Relaxed structures: Fr2RbGaF6

In Fr2RbGaF6, one Ga atom in 4 was replaced by Al or Ge. All runs used one cell of 40 atoms, in which the atoms and the lattice relaxed.

Fr2RbGaF6 (Fm-3m), relaxed in HSE06:
{"group": "Fm-3m", "cell": {"a": 9.323}, "sites": [["F", "24e", 0, 0, 0.2949], ["Fr", "8c", 0.25, 0.25, 0.25], ["Ga", "4b", 0, 0, 0.5], ["Rb", "4a", 0, 0, 0]]}

Fr2RbGaF6 (Fm-3m), relaxed in r2SCAN+D3(BJ)-ATM:
{"group": "Fm-3m", "cell": {"a": 9.207}, "sites": [["F", "24e", 0, 0, 0.2932], ["Fr", "8c", 0.25, 0.25, 0.25], ["Ga", "4b", 0, 0, 0.5], ["Rb", "4a", 0, 0, 0]]}

Al substituting for Ga in Fr2RbGaF6 (Fm-3m), 1 in 4, relaxed in HSE06:
{"group": "Pm-3m", "cell": {"a": 9.294}, "sites": [["Al", "1b", 0.5, 0.5, 0.5], ["F", "6e", 0, 0, 0.2947], ["F", "6f", 0.3028, 0.5, 0.5], ["F", "12h", 0, 0.2057, 0.5], ["Fr", "8g", 0.251, 0.251, 0.251], ["Ga", "3d", 0, 0, 0.5], ["Rb", "1a", 0, 0, 0], ["Rb", "3c", 0, 0.5, 0.5]]}

Al substituting for Ga in Fr2RbGaF6 (Fm-3m), 1 in 4, relaxed in PBEsol:
{"group": "Pm-3m", "cell": {"a": 9.175}, "sites": [["Al", "1b", 0.5, 0.5, 0.5], ["F", "6e", 0, 0, 0.2916], ["F", "6f", 0.3001, 0.5, 0.5], ["F", "12h", 0, 0.2088, 0.5], ["Fr", "8g", 0.2507, 0.2507, 0.2507], ["Ga", "3d", 0, 0, 0.5], ["Rb", "1a", 0, 0, 0], ["Rb", "3c", 0, 0.5, 0.5]]}

Al substituting for Ga in Fr2RbGaF6 (Fm-3m), 1 in 4, relaxed in r2SCAN:
{"group": "Pm-3m", "cell": {"a": 9.213}, "sites": [["Al", "1b", 0.5, 0.5, 0.5], ["F", "6e", 0, 0, 0.2935], ["F", "6f", 0.3014, 0.5, 0.5], ["F", "12h", 0, 0.2069, 0.5], ["Fr", "8g", 0.2509, 0.2509, 0.2509], ["Ga", "3d", 0, 0, 0.5], ["Rb", "1a", 0, 0, 0], ["Rb", "3c", 0, 0.5, 0.5]]}

Al substituting for Ga in Fr2RbGaF6 (Fm-3m), 1 in 4, relaxed in r2SCAN+D3(BJ)-ATM:
{"group": "Pm-3m", "cell": {"a": 9.18}, "sites": [["Al", "1b", 0.5, 0.5, 0.5], ["F", "6e", 0, 0, 0.293], ["F", "6f", 0.3009, 0.5, 0.5], ["F", "12h", 0, 0.2074, 0.5], ["Fr", "8g", 0.251, 0.251, 0.251], ["Ga", "3d", 0, 0, 0.5], ["Rb", "1a", 0, 0, 0], ["Rb", "3c", 0, 0.5, 0.5]]}

Ge substituting for Ga in Fr2RbGaF6 (Fm-3m), 1 in 4, spin-polarized, relaxed in HSE06:
{"group": "Pm-3m", "cell": {"a": 9.367}, "sites": [["F", "6e", 0, 0, 0.2952], ["F", "6f", 0.2872, 0.5, 0.5], ["F", "12h", 0, 0.2041, 0.5], ["Fr", "8g", 0.2483, 0.2483, 0.2483], ["Ga", "3d", 0, 0, 0.5], ["Ge", "1b", 0.5, 0.5, 0.5], ["Rb", "1a", 0, 0, 0], ["Rb", "3c", 0, 0.5, 0.5]]}

Ge substituting for Ga in Fr2RbGaF6 (Fm-3m), 1 in 4, spin-polarized, relaxed in r2SCAN:
{"group": "Pm-3m", "cell": {"a": 9.279}, "sites": [["F", "6e", 0, 0, 0.2939], ["F", "6f", 0.2857, 0.5, 0.5], ["F", "12h", 0, 0.2055, 0.5], ["Fr", "8g", 0.2486, 0.2486, 0.2486], ["Ga", "3d", 0, 0, 0.5], ["Ge", "1b", 0.5, 0.5, 0.5], ["Rb", "1a", 0, 0, 0], ["Rb", "3c", 0, 0.5, 0.5]]}

Ge substituting for Ga in Fr2RbGaF6 (Fm-3m), 1 in 4, spin-polarized, relaxed in r2SCAN+D3(BJ)-ATM:
{"group": "Pm-3m", "cell": {"a": 9.25}, "sites": [["F", "6e", 0, 0, 0.2935], ["F", "6f", 0.2853, 0.5, 0.5], ["F", "12h", 0, 0.2059, 0.5], ["Fr", "8g", 0.2485, 0.2485, 0.2485], ["Ga", "3d", 0, 0, 0.5], ["Ge", "1b", 0.5, 0.5, 0.5], ["Rb", "1a", 0, 0, 0], ["Rb", "3c", 0, 0.5, 0.5]]}
